Relaxed structures: R-3m Ba2PCl(10-14) on F-43m InP(110)

3 cells of Ba2PCl(10-14) on 5 of InP(110), with [3-2-1-1] along [1-11]; the film is strained by +0.5% and −4.6% in the plane and +1.0% along its normal. The learned potential PET-MAD placed the film on the substrate, for up to three pairs of terminations. DFT then relaxed up to 6 Å on each side of the interface, with the rest of the substrate held and the rest of the film rigid, and the same atoms of each slab alone.

The interface (42 Ba, 21 Cl, 55 In and 76 P atoms), relaxed in r2SCAN+rVV10:
194
Lattice="-8.3241 5.886 0 -4.162 -11.772 0 0 0 57.6" pbc="T T F"
P -6.245 -7.537 6.813
P -10.407 -1.651 6.813
P -6.245 -1.651 6.813
P -2.083 -1.651 6.813
P -6.245 4.235 6.813
In -8.327 -6.304 7.474
In -4.165 -6.304 7.474
In -8.327 -0.418 7.474
In -4.165 -0.418 7.474
In -8.327 5.468 7.474
In -6.24 -8.842 9.033
In -10.403 -2.956 9.033
In -6.24 -2.956 9.033
In -2.079 -2.956 9.033
In -6.24 2.93 9.033
P -4.16 -10.306 9.133
P -8.322 -4.42 9.133
P -4.16 -4.42 9.133
P -8.322 1.466 9.133
P -4.16 1.466 9.133
P -6.242 -7.389 11.167
In -8.322 -5.907 11.227
In -4.16 -5.907 11.227
P -10.404 -1.503 11.167
P -6.242 -1.503 11.167
P -2.08 -1.503 11.167
In -8.322 -0.021 11.227
In -4.16 -0.021 11.227
P -6.242 4.383 11.167
In -8.322 5.865 11.227
P -4.162 -10.3 13.273
In -6.243 -8.829 13.273
P -8.324 -4.414 13.273
P -4.162 -4.415 13.273
In -10.405 -2.943 13.273
In -6.243 -2.943 13.273
In -2.081 -2.943 13.273
P -8.324 1.471 13.273
P -4.162 1.471 13.273
In -6.243 2.943 13.273
P -6.243 -7.357 15.354
In -8.324 -5.886 15.354
In -4.162 -5.886 15.354
P -10.405 -1.472 15.354
P -6.243 -1.472 15.354
P -2.081 -1.472 15.354
In -8.324 0 15.354
In -4.162 0 15.354
In 0 0 15.354
P -6.243 4.414 15.354
P -4.162 -10.3 17.435
In -6.243 -8.829 17.435
P -8.324 -4.414 17.435
P -4.162 -4.415 17.435
In -10.405 -2.943 17.435
In -6.243 -2.943 17.435
In -2.081 -2.943 17.435
P -8.324 1.471 17.435
P -4.162 1.471 17.435
In -6.243 2.943 17.435
P -6.243 -7.357 19.516
In -8.324 -5.886 19.516
In -4.162 -5.886 19.516
P -10.405 -1.472 19.516
P -6.243 -1.472 19.516
P -2.081 -1.472 19.516
In -8.324 0 19.516
In -4.162 0 19.516
In 0 0 19.516
P -6.243 4.414 19.516
P -4.162 -10.3 21.597
In -6.243 -8.829 21.597
P -8.324 -4.414 21.597
P -4.162 -4.415 21.597
In -10.405 -2.943 21.597
In -6.243 -2.943 21.597
In -2.081 -2.943 21.597
P -8.324 1.471 21.597
P -4.162 1.471 21.597
In -6.243 2.943 21.597
In -4.183 -5.97 23.584
P -6.198 -1.423 23.623
P -2.092 -1.364 23.604
In -8.33 -0.066 23.572
P -6.255 -7.422 23.728
P -10.426 -7.341 23.669
In -8.337 -5.93 23.664
P -10.417 -1.543 23.726
In -4.152 -11.69 23.796
In -4.143 0.148 23.815
P -8.207 1.693 25.434
P -4.218 -4.336 25.551
In -6.405 -3.017 25.563
In -2.095 -2.917 25.572
P -8.39 -4.55 25.806
In -10.435 -3.051 25.838
In -6.003 3.047 25.801
In -6.29 -8.814 25.903
P -4.218 -10.392 26.072
P -4.123 1.366 26.067
In -8.299 -0.134 27.016
In -4.164 -6.137 27.234
P -6.669 -1.854 27.778
P -10.321 -1.368 27.829
P -1.978 -2.108 27.898
P -6.116 4.224 28.033
P -6.204 -7.286 28.102
In -8.457 -5.684 28.145
In -8.382 5.504 28.17
In -4.336 -1.737 28.593
Ba -3.514 1.549 29.385
Ba -3.588 -8.771 30.096
P -8.853 -4.286 30.361
Ba -7.889 -1.24 30.555
P -0.691 0.273 30.581
Ba -5.849 -4.999 30.968
Ba -1.742 -2.827 31.026
P -4.75 -1.818 31.015
Ba -10.239 -6.988 31.12
Cl -7.063 1.741 31.161
Cl -2.659 -5.982 31.252
Cl -7.059 -8.035 31.407
Ba -9.018 -3.961 33.791
Ba -0.76 0.126 33.888
P -6.006 -4.752 34.132
Ba -4.815 -1.88 34.098
Cl -8.092 -0.941 34.076
Cl -3.821 -8.706 34.161
P -1.799 -2.763 34.218
P -10.235 -6.711 34.257
Ba -7.137 -7.66 34.431
Ba -2.94 -5.673 34.396
Cl -3.877 1.087 34.44
Ba -7.109 2.122 34.382
Ba -10.057 -6.836 37.412
Ba -5.895 -4.874 37.412
Ba -1.733 -2.912 37.412
P -7.026 -7.743 37.535
P -2.864 -5.781 37.535
Cl -9.111 -3.818 37.535
Cl -4.948 -1.856 37.535
Cl -0.786 0.106 37.535
P -7.026 2.067 37.535
Ba -4 -8.651 37.656
Ba -8.162 -0.803 37.656
Ba -4 1.159 37.656
Ba -6.909 -7.866 40.709
Ba -2.747 -5.904 40.709
Ba -6.909 1.944 40.709
P -3.878 -8.774 40.832
Cl -10.125 -6.811 40.832
Cl -5.963 -4.849 40.832
Cl -1.8 -2.887 40.832
P -8.04 -0.926 40.832
P -3.878 1.036 40.832
Ba -9.177 -3.796 40.953
Ba -5.015 -1.834 40.953
Ba -0.853 0.128 40.953
Ba -3.761 -8.897 44.006
Ba -7.923 -1.049 44.006
Ba -3.761 0.913 44.006
Cl -6.977 -7.841 44.129
Cl -2.815 -5.879 44.129
P -9.055 -3.919 44.129
P -4.893 -1.957 44.129
P -0.731 0.005 44.129
Cl -6.977 1.969 44.129
Ba -10.191 -6.789 44.25
Ba -6.029 -4.827 44.25
Ba -1.867 -2.865 44.25
Ba -8.951 -4.043 47.295
Ba -4.789 -2.081 47.295
Ba -0.627 -0.119 47.295
P -10.089 -6.91 47.433
P -5.927 -4.948 47.433
P -1.765 -2.986 47.433
Cl -3.848 -8.876 47.488
Ba -7.069 -7.816 47.544
Ba -2.907 -5.853 47.544
Cl -8.01 -1.028 47.488
Cl -3.848 0.935 47.488
Ba -7.069 1.995 47.544
P -6.95 -7.958 50.639
Ba -9.986 -7.02 50.565
P -2.788 -5.996 50.639
Ba -5.824 -5.058 50.565
Ba -1.662 -3.096 50.565
P -6.95 1.852 50.639
Cl -9.063 -3.962 50.657
Cl -4.901 -2 50.657
Cl -0.739 -0.038 50.657
Ba -4.01 -8.761 50.8
Ba -8.172 -0.913 50.8
Ba -4.01 1.049 50.8

The strained slab of R-3m Ba2PCl(10-14) alone (42 Ba, 21 Cl and 21 P atoms), relaxed in r2SCAN+rVV10:
84
Lattice="-8.3241 5.886 0 -4.162 -11.772 0 0 0 33.6" pbc="T T F"
Ba -3.813 -8.701 6.841
Ba -7.975 -0.853 6.843
Ba -3.814 1.11 6.844
Cl -7.051 -7.628 7.001
Cl -2.887 -5.667 7.002
P -9.184 -3.62 7.008
P -5.023 -1.657 7.01
P -0.861 0.305 7.01
Cl -7.052 2.182 7.002
Ba -10.305 -6.516 7.073
Ba -6.143 -4.554 7.073
Ba -1.981 -2.592 7.073
Cl -3.96 -8.586 10.137
Ba -9.074 -3.761 10.119
Ba -4.912 -1.799 10.12
Cl -8.122 -0.738 10.14
Ba -0.75 0.163 10.12
Cl -3.961 1.224 10.139
P -10.203 -6.635 10.227
P -6.04 -4.673 10.226
P -1.878 -2.711 10.227
Ba -7.171 -7.54 10.34
Ba -3.009 -5.579 10.34
Ba -7.171 2.269 10.34
Ba -10.104 -6.766 13.396
Ba -5.942 -4.804 13.396
Ba -1.78 -2.842 13.396
P -7.073 -7.674 13.519
P -2.912 -5.712 13.519
Cl -9.158 -3.748 13.519
Cl -4.995 -1.786 13.519
Cl -0.834 0.176 13.519
P -7.073 2.136 13.519
Ba -4.048 -8.582 13.64
Ba -8.21 -0.734 13.64
Ba -4.048 1.228 13.64
Ba -6.956 -7.797 16.694
Ba -2.794 -5.835 16.694
Ba -6.956 2.013 16.694
P -3.926 -8.705 16.816
Cl -10.172 -6.741 16.816
Cl -6.01 -4.779 16.816
Cl -1.848 -2.817 16.816
P -8.088 -0.857 16.816
P -3.926 1.105 16.816
Ba -9.224 -3.726 16.937
Ba -5.062 -1.764 16.937
Ba -0.9 0.198 16.937
Ba -3.808 -8.828 19.991
Ba -7.97 -0.98 19.991
Ba -3.808 0.982 19.991
Cl -7.024 -7.772 20.113
Cl -2.862 -5.81 20.113
P -9.102 -3.849 20.113
P -4.94 -1.887 20.113
P -0.778 0.074 20.113
Cl -7.024 2.038 20.113
Ba -10.238 -6.719 20.234
Ba -6.076 -4.757 20.234
Ba -1.914 -2.795 20.234
Ba -8.998 -3.973 23.279
Ba -4.836 -2.011 23.279
Ba -0.674 -0.049 23.279
P -10.136 -6.841 23.417
P -5.974 -4.879 23.417
P -1.812 -2.917 23.417
Cl -3.895 -8.806 23.472
Ba -7.116 -7.746 23.528
Ba -2.954 -5.784 23.528
Cl -8.057 -0.958 23.472
Cl -3.896 1.004 23.472
Ba -7.116 2.064 23.528
Ba -10.033 -6.951 26.549
Ba -5.871 -4.989 26.549
Ba -1.709 -3.027 26.549
P -6.997 -7.888 26.623
P -2.835 -5.926 26.623
Cl -9.111 -3.893 26.641
Cl -4.948 -1.931 26.641
Cl -0.786 0.031 26.641
P -6.997 1.922 26.623
Ba -4.057 -8.691 26.784
Ba -8.219 -0.843 26.784
Ba -4.057 1.119 26.784
